Relaxed structures: Fm-3m RbCl(100) on P63/mmc MoTe2(0001)

6 cells of RbCl(100) on 12 of MoTe2(0001), with [01-3] along [11-20]; the film is strained by +4.2% and −2.7% in the plane and +0.1% along its normal. The learned potential PET-MAD placed the film on the substrate, for up to three pairs of terminations. DFT then relaxed up to 6 Å on each side of the interface, with the rest of the substrate held and the rest of the film rigid, and the same atoms of each slab alone.

The interface (36 Cl, 48 Mo, 36 Rb and 96 Te atoms), relaxed in r2SCAN+rVV10:
216
Lattice="-10.6375 0 0 3.5458 -12.2831 0 0 0 60.48" pbc="T T F"
Te -5.324 -11.259 7.835
Te -1.778 -11.259 7.835
Te 1.768 -11.259 7.835
Te -7.097 -8.189 7.835
Te -3.551 -8.189 7.835
Te -0.005 -8.189 7.835
Te -8.87 -5.118 7.835
Te -5.324 -5.118 7.835
Te -1.778 -5.118 7.835
Te -7.097 -2.047 7.835
Te -3.551 -2.047 7.835
Te -0.005 -2.047 7.835
Mo -7.099 -10.235 9.625
Mo -3.553 -10.235 9.625
Mo -0.007 -10.235 9.625
Mo -5.326 -7.164 9.625
Mo -1.78 -7.164 9.625
Mo 1.766 -7.164 9.625
Mo -7.099 -4.094 9.625
Mo -3.553 -4.094 9.625
Mo -0.007 -4.094 9.625
Mo -8.871 -1.023 9.625
Mo -5.326 -1.023 9.625
Mo -1.78 -1.023 9.625
Te -5.325 -11.26 11.419
Te -1.779 -11.26 11.419
Te 1.767 -11.26 11.419
Te -7.098 -8.189 11.419
Te -3.552 -8.189 11.419
Te -0.006 -8.189 11.419
Te -8.87 -5.118 11.419
Te -5.325 -5.118 11.419
Te -1.779 -5.118 11.419
Te -7.098 -2.047 11.419
Te -3.552 -2.047 11.419
Te -0.006 -2.047 11.419
Te -7.092 -10.236 14.897
Te -3.546 -10.236 14.897
Te 0 -10.236 14.897
Te -5.319 -7.165 14.897
Te -1.773 -7.165 14.897
Te 1.773 -7.165 14.897
Te -7.092 -4.094 14.897
Te -3.546 -4.094 14.897
Te 0 -4.094 14.897
Te -8.865 -1.024 14.897
Te -5.319 -1.024 14.897
Te -1.773 -1.024 14.897
Mo -5.319 -11.259 16.692
Mo -1.773 -11.259 16.692
Mo 1.773 -11.259 16.692
Mo -7.092 -8.189 16.692
Mo -3.546 -8.189 16.692
Mo 0 -8.189 16.692
Mo -8.865 -5.118 16.692
Mo -5.319 -5.118 16.692
Mo -1.773 -5.118 16.692
Mo -7.092 -2.047 16.692
Mo -3.546 -2.047 16.692
Mo 0 -2.047 16.692
Te -7.092 -10.236 18.487
Te -3.546 -10.236 18.487
Te 0 -10.236 18.487
Te -5.319 -7.165 18.487
Te -1.773 -7.165 18.487
Te 1.773 -7.165 18.487
Te -7.092 -4.094 18.487
Te -3.546 -4.094 18.487
Te 0 -4.094 18.487
Te -8.865 -1.024 18.487
Te -5.319 -1.024 18.487
Te -1.773 -1.024 18.487
Te -5.319 -11.259 22.016
Te -1.773 -11.259 22.016
Te 1.773 -11.259 22.016
Te -7.092 -8.189 22.016
Te -3.546 -8.189 22.016
Te 0 -8.189 22.016
Te -8.865 -5.118 22.016
Te -5.319 -5.118 22.016
Te -1.773 -5.118 22.016
Te -7.092 -2.047 22.016
Te -3.546 -2.047 22.016
Te 0 -2.047 22.016
Mo -7.092 -10.236 23.812
Mo -3.546 -10.236 23.812
Mo 0 -10.236 23.812
Mo -5.319 -7.165 23.812
Mo -1.773 -7.165 23.812
Mo 1.773 -7.165 23.812
Mo -7.092 -4.094 23.812
Mo -3.546 -4.094 23.812
Mo 0 -4.094 23.812
Mo -8.865 -1.024 23.812
Mo -5.319 -1.024 23.812
Mo -1.773 -1.024 23.812
Te -5.319 -11.259 25.607
Te -1.773 -11.259 25.607
Te 1.773 -11.259 25.607
Te -7.092 -8.189 25.607
Te -3.546 -8.189 25.607
Te 0 -8.189 25.607
Te -8.865 -5.118 25.607
Te -5.319 -5.118 25.607
Te -1.773 -5.118 25.607
Te -7.092 -2.047 25.607
Te -3.546 -2.047 25.607
Te 0 -2.047 25.607
Te -7.09 -10.236 29.094
Te -3.549 -10.234 29.087
Te 0.001 -10.235 29.078
Te -5.314 -7.169 29.102
Te -1.777 -7.164 29.096
Te 1.78 -7.17 29.091
Te -7.078 -4.107 29.093
Te -3.539 -4.101 29.099
Te 0.008 -4.102 29.089
Te -8.855 -1.03 29.08
Te -5.31 -1.03 29.081
Te -1.769 -1.027 29.091
Mo -5.314 -11.273 30.88
Mo -1.771 -11.261 30.867
Mo 1.766 -11.257 30.881
Mo -7.089 -8.19 30.893
Mo -3.545 -8.195 30.896
Mo -0.001 -8.193 30.876
Mo -8.857 -5.125 30.884
Mo -5.308 -5.126 30.898
Mo -1.762 -5.117 30.893
Mo -7.081 -2.052 30.875
Mo -3.544 -2.051 30.886
Mo 0.014 -2.052 30.875
Te -3.544 -10.251 32.674
Te -7.092 -10.249 32.667
Te -0.01 -10.236 32.67
Te -5.314 -7.176 32.693
Te -1.769 -7.166 32.682
Te 1.767 -7.171 32.678
Te -7.084 -4.095 32.677
Te -3.532 -4.092 32.686
Te 0.017 -4.091 32.679
Te -8.85 -1.036 32.67
Te -5.316 -1.018 32.669
Te -1.763 -1.023 32.66
Cl -3.376 -8.603 36.246
Rb -2.505 -11.68 36.264
Cl 0.791 -10.676 36.315
Rb -0.129 -7.606 36.259
Cl -7.53 -6.521 36.251
Rb -4.307 -5.548 36.266
Cl -1.092 -4.553 36.284
Rb -8.479 -3.467 36.275
Cl -5.211 -2.486 36.252
Cl -9.347 -0.381 36.321
Rb -6.623 -9.587 36.35
Rb -1.947 -1.475 36.379
Cl -2.513 -11.689 39.512
Rb -3.39 -8.614 39.526
Cl -0.147 -7.599 39.512
Rb -7.549 -6.558 39.53
Cl -4.302 -5.552 39.519
Rb -1.054 -4.539 39.542
Cl -8.449 -3.494 39.517
Rb -5.196 -2.484 39.527
Rb 0.74 -10.668 39.554
Cl -6.645 -9.624 39.556
Cl -1.94 -1.465 39.57
Rb -9.311 -0.418 39.556
Rb -2.525 -11.694 42.808
Cl 0.725 -10.671 42.808
Rb -6.662 -9.647 42.808
Cl -3.412 -8.623 42.808
Rb -0.161 -7.6 42.808
Cl -7.548 -6.576 42.808
Rb -4.298 -5.553 42.808
Cl -1.048 -4.529 42.808
Rb -8.435 -3.505 42.808
Cl -5.185 -2.482 42.808
Rb -1.934 -1.458 42.808
Cl -9.321 -0.435 42.808
Cl -2.525 -11.694 46.089
Rb 0.725 -10.671 46.089
Cl -6.662 -9.647 46.089
Rb -3.412 -8.623 46.089
Cl -0.161 -7.6 46.089
Rb -7.548 -6.576 46.089
Cl -4.298 -5.553 46.089
Rb -1.048 -4.529 46.089
Cl -8.435 -3.505 46.089
Rb -5.185 -2.482 46.089
Cl -1.934 -1.458 46.089
Rb -9.321 -0.435 46.089
Rb -2.513 -11.685 49.373
Cl 0.717 -10.671 49.378
Rb -6.65 -9.638 49.373
Cl -3.42 -8.623 49.378
Rb -0.149 -7.59 49.373
Cl -7.557 -6.576 49.378
Rb -4.286 -5.543 49.373
Cl -1.056 -4.529 49.378
Rb -8.423 -3.496 49.373
Cl -5.193 -2.482 49.378
Rb -1.922 -1.449 49.373
Cl -9.33 -0.435 49.378
Cl -2.527 -11.695 52.639
Rb 0.725 -10.669 52.636
Cl -6.664 -9.648 52.639
Rb -3.412 -8.622 52.636
Cl -0.163 -7.6 52.639
Rb -7.549 -6.575 52.636
Cl -4.3 -5.553 52.639
Rb -1.048 -4.528 52.636
Cl -8.437 -3.506 52.639
Rb -5.185 -2.481 52.636
Cl -1.936 -1.459 52.639
Rb -9.322 -0.433 52.636

The strained slab of Fm-3m RbCl(100) alone (36 Cl and 36 Rb atoms), relaxed in r2SCAN+rVV10:
72
Lattice="-10.6375 0 0 3.5458 -12.2831 0 0 0 30.24" pbc="T T F"
Rb -2.529 -11.687 6.941
Cl 0.719 -10.653 6.936
Cl -3.416 -8.615 6.936
Rb -0.161 -7.588 6.942
Cl -7.553 -6.569 6.932
Rb -4.307 -5.544 6.935
Cl -1.058 -4.515 6.93
Rb -8.443 -3.494 6.941
Cl -5.196 -2.473 6.94
Cl -9.324 -0.425 6.938
Rb -6.655 -9.633 6.96
Rb -1.938 -1.446 6.96
Cl -2.527 -11.689 10.184
Rb 0.732 -10.669 10.198
Cl -6.658 -9.642 10.193
Rb -3.402 -8.618 10.193
Cl -0.159 -7.598 10.186
Rb -7.546 -6.572 10.192
Cl -4.306 -5.549 10.182
Rb -1.054 -4.53 10.194
Cl -8.443 -3.502 10.185
Rb -5.191 -2.481 10.196
Cl -1.937 -1.457 10.194
Rb -9.312 -0.429 10.2
Rb -2.527 -11.702 13.478
Cl 0.723 -10.678 13.478
Rb -6.664 -9.655 13.478
Cl -3.414 -8.631 13.478
Rb -0.163 -7.607 13.478
Cl -7.55 -6.584 13.478
Rb -4.3 -5.56 13.478
Cl -1.05 -4.537 13.478
Rb -8.437 -3.513 13.478
Cl -5.187 -2.49 13.478
Rb -1.936 -1.466 13.478
Cl -9.323 -0.442 13.478
Cl -2.527 -11.702 16.759
Rb 0.723 -10.678 16.759
Cl -6.664 -9.655 16.759
Rb -3.414 -8.631 16.759
Cl -0.163 -7.607 16.759
Rb -7.55 -6.584 16.759
Cl -4.3 -5.56 16.759
Rb -1.05 -4.537 16.759
Cl -8.437 -3.513 16.759
Rb -5.187 -2.49 16.759
Cl -1.936 -1.466 16.759
Rb -9.323 -0.442 16.759
Rb -2.515 -11.693 20.044
Cl 0.715 -10.678 20.049
Rb -6.652 -9.646 20.044
Cl -3.422 -8.631 20.049
Rb -0.151 -7.598 20.044
Cl -7.559 -6.584 20.049
Rb -4.288 -5.551 20.044
Cl -1.058 -4.537 20.049
Rb -8.425 -3.504 20.044
Cl -5.195 -2.49 20.049
Rb -1.924 -1.457 20.044
Cl -9.332 -0.443 20.049
Cl -2.529 -11.703 23.31
Rb 0.723 -10.677 23.306
Cl -6.666 -9.655 23.31
Rb -3.414 -8.63 23.306
Cl -0.165 -7.608 23.31
Rb -7.551 -6.583 23.306
Cl -4.302 -5.561 23.31
Rb -1.05 -4.536 23.306
Cl -8.439 -3.514 23.31
Rb -5.187 -2.489 23.306
Cl -1.938 -1.467 23.31
Rb -9.324 -0.441 23.306
